Relaxed structures from a DFT study of W at the coincidence interface of Mo(110) with bcc Ta(110)

They can include metastable forms and reference structures, such as a clean host or a free molecule. Learned potentials proposed many of the starting structures, and made any amorphous part.

A periodic cell (Mo54Ta32W), relaxed in r2SCAN with the first 17 atoms held:
87
Lattice="8.1857 0 0 -2.7286 7.7175 0 -0.6268 1.2572 22.9193" pbc="T T T"
Ta 3.364 1.287 19.558
Ta 6.138 2.074 19.581
Ta 0.764 3.126 19.567
Ta 3.575 4.18 19.581
Ta -1.836 4.964 19.558
Ta 0.819 6.128 19.581
Ta 3.491 6.987 19.611
Ta -2.021 7.843 19.581
Mo 5.173 5.881 21.932
Mo 1.683 8.348 21.932
Mo 3.439 3.192 22.01
Mo 6.141 3.328 22.01
Mo -0.281 5.822 22.01
Mo 2.494 5.797 21.977
Mo -1.053 8.415 22.01
Mo 4.36 8.436 21.977
Mo 0.693 3.268 22.154
Mo 0.417 0.718 1.309
Mo 3.183 0.691 1.298
Mo 5.889 0.716 1.309
Mo -0.532 3.32 1.301
Mo 2.237 3.289 1.308
Mo 4.954 3.297 1.317
Mo -1.411 5.873 1.312
Mo 1.335 5.851 1.31
Mo 4.057 5.863 1.287
Mo 1.329 2.003 3.519
Mo 4.057 2.006 3.52
Mo 6.785 2.002 3.522
Mo 0.419 4.579 3.52
Mo 3.146 4.577 3.527
Mo 5.868 4.579 3.524
Mo -0.493 7.147 3.516
Mo 2.241 7.147 3.522
Mo 4.965 7.149 3.528
Mo 0.416 0.718 5.756
Mo 3.147 0.716 5.76
Mo 5.874 0.717 5.755
Mo -0.495 3.291 5.755
Mo 2.236 3.29 5.756
Mo 4.965 3.289 5.754
Mo -1.4 5.864 5.758
Mo 1.329 5.862 5.753
Mo 4.056 5.864 5.755
Mo 1.326 2.003 7.979
Mo 4.053 2 7.977
Mo 6.783 2.003 7.983
Mo 0.415 4.578 7.977
Mo 3.144 4.575 7.987
Mo 5.875 4.579 7.984
Mo 2.238 7.149 7.976
Mo 4.969 7.149 7.981
Mo -0.488 7.151 7.968
Mo 0.434 0.699 10.19
Mo 3.146 0.718 10.189
Mo 5.879 0.71 10.195
Mo -0.481 3.283 10.189
Mo 2.227 3.291 10.193
Mo 4.971 3.297 10.207
Mo -1.405 5.856 10.186
W 1.303 5.87 10.192
Mo 4.043 5.868 10.187
Mo 5.798 4.472 12.444
Ta 6.897 1.94 12.484
Ta 1.416 1.99 12.541
Ta 4.119 2.096 12.475
Ta 0.288 4.555 12.513
Ta 3.046 4.665 12.481
Ta 5 7.024 12.497
Ta 2.201 7.233 12.539
Ta -0.495 7.129 12.574
Ta -1.849 5.193 14.937
Ta 3.402 1.088 14.98
Ta 6.065 2.187 15.039
Ta 0.713 3.161 15.035
Ta 3.588 3.973 15.039
Ta 0.915 5.981 14.973
Ta 3.559 6.938 15.019
Ta -2.054 8.054 14.971
Ta 7.551 1.196 17.289
Ta 2.093 2.158 17.295
Ta 4.859 3.117 17.27
Ta -0.577 4.093 17.27
Ta 2.166 5.055 17.295
Ta 4.891 6.023 17.269
Ta -0.595 6.981 17.277
Ta 2.113 7.928 17.282

A periodic cell (Mo54Ta32W), relaxed in r2SCAN with the first 17 atoms held:
87
Lattice="8.1857 0 0 -2.7286 7.7175 0 -0.6268 1.2572 22.9193" pbc="T T T"
Ta 3.364 1.287 19.558
Ta 6.138 2.074 19.581
Ta 0.764 3.126 19.567
Ta 3.575 4.18 19.581
Ta -1.836 4.964 19.558
Ta 0.819 6.128 19.581
Ta 3.491 6.987 19.611
Ta -2.021 7.843 19.581
Mo 5.173 5.881 21.932
Mo 1.683 8.348 21.932
Mo 3.439 3.192 22.01
Mo 6.141 3.328 22.01
Mo -0.281 5.822 22.01
Mo 2.494 5.797 21.977
Mo -1.053 8.415 22.01
Mo 4.36 8.436 21.977
Mo 0.693 3.268 22.154
Mo 0.417 0.72 1.31
Mo 3.184 0.692 1.298
Mo 5.89 0.717 1.309
Mo -0.531 3.321 1.301
Mo 2.237 3.29 1.309
Mo 4.955 3.299 1.318
Mo -1.41 5.875 1.312
Mo 1.336 5.852 1.31
Mo 4.058 5.864 1.287
Mo 1.329 2.006 3.519
Mo 4.057 2.008 3.519
Mo 6.786 2.004 3.522
Mo 0.42 4.581 3.521
Mo 3.147 4.579 3.527
Mo 5.869 4.581 3.522
Mo -0.492 7.15 3.515
Mo 2.242 7.148 3.523
Mo 4.966 7.151 3.528
Mo 0.417 0.722 5.755
Mo 3.149 0.719 5.76
Mo 5.875 0.718 5.755
Mo -0.493 3.295 5.757
Mo 2.236 3.293 5.756
Mo 4.966 3.292 5.753
Mo -1.397 5.868 5.756
Mo 1.332 5.865 5.754
Mo 4.058 5.866 5.757
Mo 1.329 2.006 7.98
Mo 4.055 2.003 7.979
Mo 6.785 2.005 7.984
Mo 0.419 4.582 7.981
Mo 3.145 4.577 7.985
W 5.878 4.583 7.984
Mo -0.488 7.153 7.968
Mo 2.238 7.152 7.98
Mo 4.97 7.153 7.982
Mo 0.437 0.702 10.191
Mo 3.148 0.721 10.19
Mo 5.882 0.714 10.195
Mo -0.482 3.286 10.187
Mo 2.229 3.295 10.196
Mo 4.971 3.3 10.209
Mo -1.401 5.862 10.189
Mo 1.305 5.875 10.193
Mo 4.045 5.87 10.187
Mo 5.802 4.477 12.444
Ta 6.898 1.947 12.482
Ta 1.417 1.996 12.54
Ta 4.119 2.095 12.475
Ta 0.292 4.56 12.509
Ta 3.053 4.666 12.486
Ta 4.998 7.029 12.496
Ta 2.201 7.233 12.536
Ta -0.497 7.135 12.577
Ta -1.85 5.191 14.938
Ta 3.402 1.087 14.98
Ta 6.065 2.183 15.037
Ta 0.709 3.161 15.034
Ta 3.586 3.969 15.041
Ta 0.913 5.981 14.972
Ta 3.558 6.933 15.019
Ta -2.055 8.053 14.971
Ta 7.55 1.195 17.289
Ta 2.092 2.157 17.295
Ta 4.859 3.115 17.27
Ta -0.578 4.092 17.27
Ta 2.165 5.054 17.295
Ta 4.89 6.021 17.27
Ta -0.596 6.98 17.277
Ta 2.113 7.927 17.282

A periodic cell (Mo54Ta32W), relaxed in r2SCAN with the first 17 atoms held:
87
Lattice="8.1857 0 0 -2.7286 7.7175 0 -0.6268 1.2572 22.9193" pbc="T T T"
Ta 3.364 1.287 19.558
Ta 6.138 2.074 19.581
Ta 0.764 3.126 19.567
Ta 3.575 4.18 19.581
Ta -1.836 4.964 19.558
Ta 0.819 6.128 19.581
Ta 3.491 6.987 19.611
Ta -2.021 7.843 19.581
Mo 5.173 5.881 21.932
Mo 1.683 8.348 21.932
Mo 3.439 3.192 22.01
Mo 6.141 3.328 22.01
Mo -0.281 5.822 22.01
Mo 2.494 5.797 21.977
Mo -1.053 8.415 22.01
Mo 4.36 8.436 21.977
Mo 0.693 3.268 22.154
Mo 0.417 0.719 1.31
Mo 3.183 0.692 1.298
Mo 5.889 0.717 1.309
Mo -0.531 3.321 1.301
Mo 2.237 3.29 1.309
Mo 4.955 3.298 1.318
Mo -1.41 5.875 1.313
Mo 1.336 5.852 1.31
Mo 4.058 5.864 1.288
Mo 1.33 2.005 3.519
Mo 4.058 2.008 3.52
Mo 6.786 2.004 3.521
Mo 0.421 4.582 3.52
Mo 3.147 4.579 3.527
Mo 5.869 4.581 3.524
Mo -0.493 7.149 3.516
Mo 2.241 7.148 3.522
Mo 4.966 7.151 3.528
Mo 0.417 0.721 5.757
Mo 3.148 0.718 5.759
Mo 5.875 0.718 5.754
Mo -0.492 3.295 5.754
Mo 2.239 3.294 5.756
Mo 4.967 3.292 5.756
Mo -1.398 5.868 5.758
Mo 1.331 5.865 5.754
Mo 4.057 5.865 5.755
Mo 1.33 2.007 7.98
Mo 4.053 2.002 7.978
W 6.785 2.006 7.983
Mo 0.417 4.581 7.981
Mo 3.146 4.578 7.985
Mo 5.878 4.584 7.985
Mo -0.486 7.154 7.967
Mo 2.24 7.152 7.981
Mo 4.971 7.151 7.981
Mo 0.436 0.703 10.189
Mo 3.147 0.721 10.19
Mo 5.881 0.714 10.197
Mo -0.479 3.287 10.191
Mo 2.232 3.296 10.195
Mo 4.974 3.3 10.205
Mo -1.401 5.862 10.187
Mo 1.304 5.875 10.192
Mo 4.044 5.871 10.188
Mo 5.803 4.478 12.442
Ta 6.899 1.947 12.485
Ta 1.418 1.996 12.541
Ta 4.121 2.097 12.474
Ta 0.293 4.562 12.509
Ta 3.055 4.666 12.484
Ta 4.999 7.029 12.495
Ta 2.201 7.234 12.537
Ta -0.497 7.135 12.577
Ta -1.85 5.191 14.936
Ta 3.402 1.088 14.98
Ta 6.064 2.184 15.039
Ta 0.709 3.162 15.034
Ta 3.585 3.97 15.041
Ta 0.913 5.981 14.973
Ta 3.558 6.935 15.018
Ta -2.055 8.053 14.972
Ta 7.55 1.195 17.289
Ta 2.091 2.157 17.295
Ta 4.859 3.116 17.27
Ta -0.578 4.092 17.27
Ta 2.165 5.054 17.295
Ta 4.89 6.021 17.269
Ta -0.596 6.98 17.277
Ta 2.113 7.927 17.282

A periodic cell (Mo54Ta32W), relaxed in r2SCAN with the first 17 atoms held:
87
Lattice="8.1857 0 0 -2.7286 7.7175 0 -0.6268 1.2572 22.9193" pbc="T T T"
Ta 3.364 1.287 19.558
Ta 6.138 2.074 19.581
Ta 0.764 3.126 19.567
Ta 3.575 4.18 19.581
Ta -1.836 4.964 19.558
Ta 0.819 6.128 19.581
Ta 3.491 6.987 19.611
Ta -2.021 7.843 19.581
Mo 5.173 5.881 21.932
Mo 1.683 8.348 21.932
Mo 3.439 3.192 22.01
Mo 6.141 3.328 22.01
Mo -0.281 5.822 22.01
Mo 2.494 5.797 21.977
Mo -1.053 8.415 22.01
Mo 4.36 8.436 21.977
Mo 0.693 3.268 22.154
Mo 0.417 0.719 1.31
Mo 3.184 0.692 1.299
Mo 5.889 0.718 1.309
Mo -0.531 3.322 1.301
Mo 2.237 3.29 1.308
Mo 4.955 3.299 1.318
Mo -1.41 5.874 1.312
Mo 1.336 5.852 1.31
Mo 4.058 5.864 1.287
Mo 1.329 2.005 3.518
Mo 4.058 2.008 3.52
Mo 6.785 2.004 3.523
Mo 0.42 4.581 3.521
Mo 3.147 4.579 3.525
Mo 5.869 4.581 3.524
Mo -0.492 7.149 3.516
Mo 2.242 7.149 3.523
Mo 4.966 7.152 3.527
Mo 0.417 0.72 5.756
Mo 3.148 0.718 5.759
Mo 5.875 0.72 5.755
Mo -0.494 3.294 5.755
Mo 2.237 3.292 5.755
Mo 4.965 3.293 5.756
Mo -1.398 5.868 5.758
Mo 1.332 5.864 5.756
Mo 4.058 5.867 5.754
Mo 1.328 2.009 7.981
Mo 4.054 2.002 7.978
Mo 6.786 2.006 7.984
Mo 0.416 4.582 7.981
W 3.147 4.577 7.984
Mo 5.879 4.584 7.985
Mo -0.488 7.155 7.967
Mo 2.239 7.152 7.98
Mo 4.969 7.151 7.982
Mo 0.437 0.702 10.19
Mo 3.148 0.72 10.191
Mo 5.882 0.717 10.195
Mo -0.481 3.285 10.189
Mo 2.229 3.295 10.197
Mo 4.97 3.303 10.205
Mo -1.401 5.862 10.188
Mo 1.305 5.874 10.191
Mo 4.045 5.874 10.191
Mo 5.802 4.478 12.442
Ta 6.898 1.948 12.48
Ta 1.417 1.996 12.541
Ta 4.121 2.097 12.474
Ta 0.292 4.562 12.509
Ta 3.053 4.668 12.489
Ta 4.999 7.031 12.497
Ta 2.201 7.235 12.537
Ta -0.497 7.136 12.577
Ta -1.85 5.191 14.936
Ta 3.403 1.087 14.98
Ta 6.066 2.182 15.037
Ta 0.711 3.162 15.034
Ta 3.586 3.969 15.042
Ta 0.913 5.981 14.973
Ta 3.558 6.933 15.019
Ta -2.054 8.054 14.972
Ta 7.55 1.195 17.289
Ta 2.092 2.157 17.295
Ta 4.859 3.115 17.27
Ta -0.578 4.092 17.269
Ta 2.165 5.054 17.296
Ta 4.89 6.021 17.27
Ta -0.596 6.98 17.277
Ta 2.113 7.927 17.282

A periodic cell (Mo54Ta32W), relaxed in r2SCAN with the first 17 atoms held:
87
Lattice="8.1857 0 0 -2.7286 7.7175 0 -0.6268 1.2572 22.9193" pbc="T T T"
Ta 3.364 1.287 19.558
Ta 6.138 2.074 19.581
Ta 0.764 3.126 19.567
Ta 3.575 4.18 19.581
Ta -1.836 4.964 19.558
Ta 0.819 6.128 19.581
Ta 3.491 6.987 19.611
Ta -2.021 7.843 19.581
Mo 5.173 5.881 21.932
Mo 1.683 8.348 21.932
Mo 3.439 3.192 22.01
Mo 6.141 3.328 22.01
Mo -0.281 5.822 22.01
Mo 2.494 5.797 21.977
Mo -1.053 8.415 22.01
Mo 4.36 8.436 21.977
Mo 0.693 3.268 22.154
Mo 0.418 0.72 1.309
Mo 3.184 0.693 1.298
Mo 5.89 0.718 1.309
Mo -0.531 3.322 1.301
Mo 2.238 3.291 1.308
Mo 4.955 3.299 1.318
Mo -1.41 5.875 1.312
Mo 1.336 5.853 1.31
Mo 4.058 5.865 1.287
Mo 1.33 2.007 3.519
Mo 4.058 2.009 3.52
Mo 6.786 2.005 3.522
Mo 0.421 4.582 3.52
Mo 3.147 4.58 3.526
Mo 5.869 4.582 3.523
Mo 2.243 7.15 3.523
Mo -0.492 7.15 3.515
Mo 4.966 7.152 3.527
Mo 0.418 0.722 5.755
Mo 3.149 0.72 5.758
Mo 5.876 0.721 5.755
Mo -0.492 3.296 5.755
Mo 2.238 3.295 5.756
Mo 4.967 3.294 5.752
Mo -1.397 5.869 5.756
Mo 1.331 5.867 5.754
Mo 4.058 5.868 5.754
Mo 1.328 2.009 7.979
Mo 4.054 2.004 7.975
Mo 6.785 2.008 7.984
Mo 0.419 4.585 7.979
Mo 3.148 4.579 7.986
Mo 5.88 4.587 7.981
Mo -0.486 7.157 7.966
Mo 2.239 7.152 7.978
Mo 4.971 7.155 7.98
Mo 0.439 0.703 10.19
Mo 3.15 0.725 10.191
Mo 5.882 0.717 10.193
Mo -0.479 3.287 10.187
Mo 2.23 3.297 10.194
W 4.973 3.304 10.203
Mo -1.402 5.862 10.186
Mo 1.303 5.878 10.192
Mo 4.044 5.875 10.186
Mo 5.802 4.48 12.444
Ta 1.413 1.996 12.541
Ta 6.891 1.952 12.476
Ta 4.115 2.092 12.484
Ta 0.295 4.563 12.509
Ta 3.058 4.662 12.481
Ta 4.997 7.034 12.495
Ta 2.201 7.231 12.538
Ta -0.498 7.135 12.576
Ta -1.851 5.189 14.94
Ta 3.4 1.085 14.984
Ta 6.065 2.179 15.036
Ta 0.708 3.16 15.035
Ta 3.583 3.967 15.04
Ta 0.912 5.979 14.972
Ta 3.558 6.93 15.018
Ta -2.056 8.052 14.971
Ta 7.549 1.194 17.289
Ta 2.091 2.156 17.296
Ta 4.859 3.114 17.27
Ta -0.579 4.091 17.27
Ta 2.165 5.053 17.295
Ta 4.889 6.02 17.27
Ta -0.596 6.979 17.278
Ta 2.113 7.926 17.283

A periodic cell (Mo54Ta32W), relaxed in r2SCAN with the first 17 atoms held:
87
Lattice="8.1857 0 0 -2.7286 7.7175 0 -0.6268 1.2572 22.9193" pbc="T T T"
Ta 3.364 1.287 19.558
Ta 6.138 2.074 19.581
Ta 0.764 3.126 19.567
Ta 3.575 4.18 19.581
Ta -1.836 4.964 19.558
Ta 0.819 6.128 19.581
Ta 3.491 6.987 19.611
Ta -2.021 7.843 19.581
Mo 5.173 5.881 21.932
Mo 1.683 8.348 21.932
Mo 3.439 3.192 22.01
Mo 6.141 3.328 22.01
Mo -0.281 5.822 22.01
Mo 2.494 5.797 21.977
Mo -1.053 8.415 22.01
Mo 4.36 8.436 21.977
Mo 0.693 3.268 22.154
Mo 0.417 0.719 1.31
Mo 3.183 0.691 1.298
Mo 5.889 0.717 1.309
Mo -0.532 3.321 1.301
Mo 2.237 3.289 1.309
Mo 4.954 3.298 1.317
Mo -1.41 5.874 1.312
Mo 1.335 5.852 1.31
Mo 4.057 5.864 1.287
Mo 1.329 2.005 3.518
Mo 4.057 2.007 3.52
Mo 6.785 2.003 3.522
Mo 0.419 4.58 3.521
Mo 3.146 4.578 3.526
Mo 5.869 4.58 3.524
Mo -0.493 7.148 3.516
Mo 2.241 7.148 3.523
Mo 4.965 7.15 3.527
Mo 0.416 0.719 5.754
Mo 3.148 0.717 5.759
Mo 5.874 0.718 5.755
Mo -0.493 3.293 5.755
Mo 2.237 3.293 5.756
Mo 4.965 3.291 5.754
Mo -1.399 5.866 5.758
Mo 1.33 5.864 5.754
Mo 4.056 5.864 5.754
Mo 1.328 2.007 7.977
Mo 4.054 2.001 7.977
Mo 6.785 2.004 7.985
Mo 0.416 4.582 7.979
Mo 3.146 4.576 7.985
Mo 5.877 4.581 7.984
Mo 2.237 7.149 7.978
Mo 4.968 7.149 7.978
Mo -0.489 7.153 7.968
W 0.435 0.7 10.19
Mo 3.148 0.719 10.189
Mo 5.88 0.712 10.193
Mo -0.481 3.284 10.187
Mo 2.228 3.292 10.195
Mo 4.969 3.301 10.207
Mo -1.404 5.858 10.186
Mo 1.303 5.872 10.192
Mo 4.043 5.871 10.189
Mo 5.8 4.473 12.444
Ta 6.9 1.94 12.477
Ta 1.417 1.997 12.543
Ta 4.121 2.095 12.475
Ta 0.288 4.562 12.51
Ta 3.048 4.664 12.487
Ta 4.995 7.024 12.5
Ta 2.197 7.231 12.537
Ta -0.502 7.136 12.574
Ta -1.849 5.193 14.937
Ta 3.403 1.088 14.98
Ta 6.068 2.187 15.035
Ta 0.714 3.164 15.035
Ta 3.588 3.971 15.042
Ta 0.912 5.982 14.972
Ta 3.556 6.937 15.02
Ta -2.055 8.055 14.973
Ta 7.551 1.196 17.289
Ta 2.092 2.158 17.295
Ta 4.86 3.116 17.269
Ta -0.578 4.093 17.27
Ta 2.166 5.055 17.295
Ta 4.89 6.022 17.27
Ta -0.596 6.981 17.277
Ta 2.113 7.929 17.282

A periodic cell (Mo54Ta32W), relaxed in r2SCAN with the first 17 atoms held:
87
Lattice="8.1857 0 0 -2.7286 7.7175 0 -0.6268 1.2572 22.9193" pbc="T T T"
Ta 3.364 1.287 19.558
Ta 6.138 2.074 19.581
Ta 0.764 3.126 19.567
Ta 3.575 4.18 19.581
Ta -1.836 4.964 19.558
Ta 0.819 6.128 19.581
Ta 3.491 6.987 19.611
Ta -2.021 7.843 19.581
Mo 5.173 5.881 21.932
Mo 1.683 8.348 21.932
Mo 3.439 3.192 22.01
Mo 6.141 3.328 22.01
Mo -0.281 5.822 22.01
Mo 2.494 5.797 21.977
Mo -1.053 8.415 22.01
Mo 4.36 8.436 21.977
Mo 0.693 3.268 22.154
Mo 0.418 0.72 1.31
Mo 3.184 0.693 1.298
Mo 5.89 0.719 1.309
Mo -0.531 3.322 1.301
Mo 2.238 3.291 1.308
Mo 4.955 3.299 1.318
Mo -1.41 5.876 1.312
Mo 1.336 5.853 1.31
Mo 4.058 5.865 1.287
Mo 1.33 2.008 3.518
Mo 4.059 2.011 3.52
Mo 6.787 2.006 3.522
Mo 0.421 4.583 3.52
Mo 3.148 4.582 3.526
Mo 5.87 4.583 3.523
Mo -0.491 7.151 3.516
Mo 2.243 7.151 3.523
Mo 4.967 7.153 3.527
Mo 0.418 0.723 5.755
Mo 3.15 0.722 5.759
Mo 5.876 0.722 5.755
Mo -0.491 3.298 5.755
Mo 2.239 3.296 5.755
Mo 4.968 3.296 5.753
Mo -1.397 5.87 5.758
Mo 1.332 5.869 5.754
Mo 4.059 5.87 5.754
Mo 1.33 2.01 7.976
Mo 4.055 2.007 7.979
Mo 6.786 2.01 7.982
Mo 0.42 4.586 7.982
Mo 3.15 4.583 7.981
Mo 5.881 4.588 7.983
Mo -0.486 7.158 7.966
Mo 2.241 7.156 7.978
Mo 4.972 7.157 7.981
Mo 0.44 0.709 10.191
Mo 3.151 0.725 10.189
Mo 5.885 0.72 10.195
Mo -0.479 3.289 10.187
W 2.233 3.301 10.194
Mo 4.973 3.308 10.204
Mo -1.401 5.867 10.185
Mo 1.307 5.88 10.191
Mo 4.045 5.876 10.188
Mo 5.809 4.484 12.44
Ta 1.417 1.997 12.545
Ta 6.897 1.954 12.482
Ta 4.117 2.105 12.47
Ta 0.302 4.563 12.503
Ta 3.06 4.676 12.492
Ta 5.002 7.036 12.495
Ta 2.203 7.244 12.54
Ta -0.495 7.136 12.577
Ta -1.851 5.187 14.935
Ta 3.402 1.086 14.979
Ta 6.062 2.175 15.037
Ta 0.703 3.16 15.035
Ta 3.581 3.965 15.044
Ta 0.91 5.98 14.972
Ta 3.558 6.927 15.019
Ta -2.054 8.05 14.974
Ta 7.549 1.193 17.289
Ta 2.091 2.155 17.295
Ta 4.858 3.113 17.271
Ta -0.58 4.091 17.27
Ta 2.163 5.052 17.296
Ta 4.889 6.019 17.269
Ta -0.597 6.979 17.277
Ta 2.112 7.926 17.282

A slab (Mo54Ta32W), relaxed in r2SCAN with the first 17 atoms held:
87
Lattice="8.1857 0 0 -2.7286 7.7175 0 0 0 35.09" pbc="T T F"
Ta 0.708 0.125 13.314
Ta 3.364 1.287 13.292
Ta 6.138 2.074 13.314
Ta 0.764 3.126 13.301
Ta 3.575 4.18 13.314
Ta 6.35 4.964 13.292
Ta 0.819 6.128 13.314
Ta 3.491 6.987 13.344
Mo 4.412 0.63 15.666
Mo 1.676 0.697 15.743
Mo 7.089 0.718 15.71
Mo 3.439 3.192 15.743
Mo 6.141 3.328 15.743
Mo -0.281 5.822 15.743
Mo 2.494 5.797 15.71
Mo 5.173 5.881 15.666
Mo 0.693 3.268 15.888
Ta 4.871 0.215 6.508
Ta 7.596 1.195 6.509
Ta 2.141 2.146 6.512
Ta 4.862 3.117 6.508
Ta -0.602 4.088 6.508
Ta 2.13 5.037 6.511
Ta 4.853 6.017 6.505
Ta -0.597 6.976 6.507
Ta 0.762 0.216 8.708
Ta 3.49 1.193 8.712
Ta 6.222 2.143 8.707
Ta 0.769 3.117 8.717
Ta 3.502 4.09 8.711
Ta 6.233 5.041 8.707
Ta 0.777 6.018 8.709
Ta 3.498 6.975 8.706
Ta 4.85 0.234 11.01
Ta 7.581 1.181 11.013
Ta 2.122 2.161 11.031
Ta 4.867 3.118 11.015
Ta -0.585 4.075 11.019
Ta 2.135 5.059 11.021
Ta 4.873 6.005 11.006
Ta -0.598 6.973 11.014
Mo 2.559 1.948 17.947
Mo 3.431 7.12 17.945
Mo -0.209 1.978 17.963
Mo 5.264 1.973 17.959
Mo 1.609 4.548 17.959
Mo -1.163 4.579 17.958
Mo 4.326 4.554 17.971
Mo -2.037 7.134 17.966
Mo 0.71 7.108 17.963
Mo 1.606 0.684 20.171
Mo 4.338 0.691 20.182
Mo 7.067 0.692 20.183
Mo 0.707 3.259 20.177
Mo 3.433 3.27 20.171
Mo 6.157 3.261 20.177
Mo -0.208 5.837 20.174
Mo 2.519 5.836 20.183
Mo 5.242 5.839 20.184
Mo -0.213 1.979 22.408
Mo 2.521 1.977 22.435
Mo 5.251 1.974 22.408
Mo 4.337 4.545 22.403
Mo -1.118 4.551 22.412
Mo 1.606 4.554 22.409
Mo -2.025 7.126 22.404
Mo 0.703 7.121 22.406
Mo 3.428 7.122 22.41
Mo 1.624 0.712 24.625
W 7.075 0.701 24.65
Mo 3.415 3.243 24.626
Mo 6.15 3.256 24.648
Mo -0.203 5.848 24.649
Mo 5.245 5.836 24.626
Mo 4.358 0.675 24.658
Mo 0.678 3.279 24.663
Mo 2.512 5.823 24.65
Mo 2.526 1.977 26.724
Mo 5.283 1.95 26.8
Mo -0.239 2.007 26.806
Mo 4.338 4.545 26.807
Mo 1.576 4.573 26.798
Mo -2.028 7.13 26.802
Mo 0.732 7.102 26.804
Mo -1.138 4.566 26.893
Mo 3.445 7.109 26.895
Mo 5.253 5.84 28.591

A slab (Mo54Ta32W), relaxed in r2SCAN with the first 17 atoms held:
87
Lattice="8.1857 0 0 -2.7286 7.7175 0 0 0 35.09" pbc="T T F"
Ta 0.708 0.125 13.314
Ta 3.364 1.287 13.292
Ta 6.138 2.074 13.314
Ta 0.764 3.126 13.301
Ta 3.575 4.18 13.314
Ta 6.35 4.964 13.292
Ta 0.819 6.128 13.314
Ta 3.491 6.987 13.344
Mo 4.412 0.63 15.666
Mo 1.676 0.697 15.743
Mo 7.089 0.718 15.71
Mo 3.439 3.192 15.743
Mo 6.141 3.328 15.743
Mo -0.281 5.822 15.743
Mo 2.494 5.797 15.71
Mo 5.173 5.881 15.666
Mo 0.693 3.268 15.888
Ta 4.871 0.215 6.508
Ta 7.596 1.195 6.509
Ta 2.141 2.146 6.512
Ta 4.862 3.117 6.508
Ta -0.602 4.088 6.508
Ta 2.13 5.037 6.511
Ta 4.853 6.017 6.505
Ta -0.597 6.976 6.507
Ta 0.762 0.216 8.708
Ta 3.49 1.193 8.712
Ta 6.222 2.143 8.707
Ta 0.769 3.117 8.717
Ta 3.501 4.09 8.711
Ta 6.233 5.041 8.707
Ta 0.777 6.018 8.709
Ta 3.498 6.975 8.706
Ta 4.85 0.234 11.01
Ta 7.581 1.181 11.013
Ta 2.122 2.16 11.031
Ta 4.866 3.118 11.015
Ta -0.585 4.075 11.019
Ta 2.135 5.059 11.021
Ta 4.873 6.005 11.006
Ta -0.598 6.973 11.014
Mo 2.557 1.948 17.946
Mo 3.429 7.12 17.945
Mo -0.211 1.977 17.963
Mo 5.262 1.973 17.959
Mo 1.608 4.548 17.959
Mo -1.164 4.579 17.957
Mo 4.324 4.554 17.971
Mo -2.039 7.133 17.966
Mo 0.708 7.108 17.963
Mo 1.603 0.684 20.17
Mo 4.335 0.691 20.181
Mo 7.064 0.692 20.184
Mo 0.704 3.258 20.177
Mo 3.431 3.269 20.171
Mo 6.154 3.261 20.176
Mo -0.21 5.837 20.174
Mo 2.517 5.837 20.184
Mo 5.239 5.839 20.184
Mo -0.218 1.978 22.407
Mo 2.517 1.976 22.436
Mo 5.246 1.974 22.407
Mo -1.122 4.55 22.408
Mo 4.332 4.545 22.402
Mo 1.602 4.554 22.407
Mo -2.029 7.126 22.402
Mo 0.701 7.122 22.407
Mo 3.424 7.122 22.41
Mo 1.619 0.713 24.624
Mo 7.071 0.702 24.649
Mo 3.409 3.242 24.625
Mo 6.143 3.253 24.642
Mo -0.208 5.85 24.643
Mo 2.508 5.823 24.648
Mo 5.241 5.837 24.623
Mo 4.358 0.674 24.659
Mo 0.672 3.279 24.663
Mo 2.52 1.974 26.721
Mo -0.242 2.006 26.807
Mo 5.283 1.951 26.8
Mo 4.33 4.542 26.802
Mo 1.571 4.566 26.808
Mo -2.03 7.131 26.802
Mo 0.731 7.093 26.801
W -1.145 4.566 26.876
Mo 3.445 7.106 26.896
Mo 5.296 5.798 28.592

A slab (Mo54Ta32W), relaxed in r2SCAN with the first 17 atoms held:
87
Lattice="8.1857 0 0 -2.7286 7.7175 0 0 0 35.09" pbc="T T F"
Ta 0.708 0.125 13.314
Ta 3.364 1.287 13.292
Ta 6.138 2.074 13.314
Ta 0.764 3.126 13.301
Ta 3.575 4.18 13.314
Ta 6.35 4.964 13.292
Ta 0.819 6.128 13.314
Ta 3.491 6.987 13.344
Mo 4.412 0.63 15.666
Mo 1.676 0.697 15.743
Mo 7.089 0.718 15.71
Mo 3.439 3.192 15.743
Mo 6.141 3.328 15.743
Mo -0.281 5.822 15.743
Mo 2.494 5.797 15.71
Mo 5.173 5.881 15.666
Mo 0.693 3.268 15.888
Ta 4.87 0.215 6.508
Ta 7.596 1.195 6.509
Ta 2.14 2.146 6.512
Ta 4.861 3.117 6.508
Ta -0.603 4.088 6.508
Ta 2.13 5.037 6.511
Ta 4.852 6.017 6.505
Ta -0.597 6.976 6.507
Ta 0.761 0.216 8.708
Ta 3.49 1.193 8.712
Ta 6.221 2.143 8.707
Ta 0.769 3.117 8.717
Ta 3.501 4.09 8.711
Ta 6.233 5.041 8.707
Ta 0.776 6.018 8.709
Ta 3.498 6.975 8.706
Ta 4.849 0.234 11.01
Ta 7.581 1.182 11.013
Ta 2.122 2.161 11.031
Ta 4.866 3.118 11.015
Ta -0.585 4.075 11.019
Ta 2.135 5.059 11.021
Ta 4.873 6.005 11.006
Ta -0.598 6.973 11.014
Mo 2.559 1.949 17.946
Mo 3.432 7.121 17.945
Mo -0.208 1.979 17.963
Mo 5.264 1.974 17.959
Mo 1.61 4.549 17.959
Mo -1.162 4.58 17.957
Mo 4.327 4.555 17.971
Mo -2.037 7.135 17.966
Mo 0.711 7.109 17.963
Mo 1.607 0.686 20.17
Mo 4.34 0.693 20.181
Mo 7.068 0.694 20.184
Mo 0.708 3.261 20.177
Mo 3.435 3.271 20.171
Mo 6.159 3.263 20.177
Mo -0.206 5.839 20.174
Mo 2.521 5.839 20.184
Mo 5.244 5.84 20.183
Mo -0.213 1.98 22.409
Mo 2.523 1.978 22.434
Mo 5.252 1.976 22.407
Mo 4.339 4.547 22.404
Mo -1.116 4.551 22.411
Mo 1.607 4.556 22.409
Mo -2.023 7.127 22.4
Mo 0.707 7.123 22.407
Mo 3.43 7.124 22.41
Mo 1.627 0.713 24.62
Mo 7.078 0.704 24.649
Mo 3.416 3.242 24.625
Mo 6.15 3.256 24.649
Mo -0.202 5.85 24.649
Mo 2.514 5.822 24.649
Mo 5.248 5.839 24.62
Mo 4.365 0.676 24.662
Mo 0.679 3.282 24.662
Mo 2.52 1.973 26.726
Mo -0.239 1.998 26.797
Mo 5.279 1.95 26.803
Mo 4.334 4.541 26.804
Mo 1.578 4.57 26.8
W -2.019 7.138 26.795
Mo 0.728 7.101 26.801
Mo -1.149 4.574 26.896
Mo 3.459 7.101 26.9
Mo 5.227 5.815 28.607
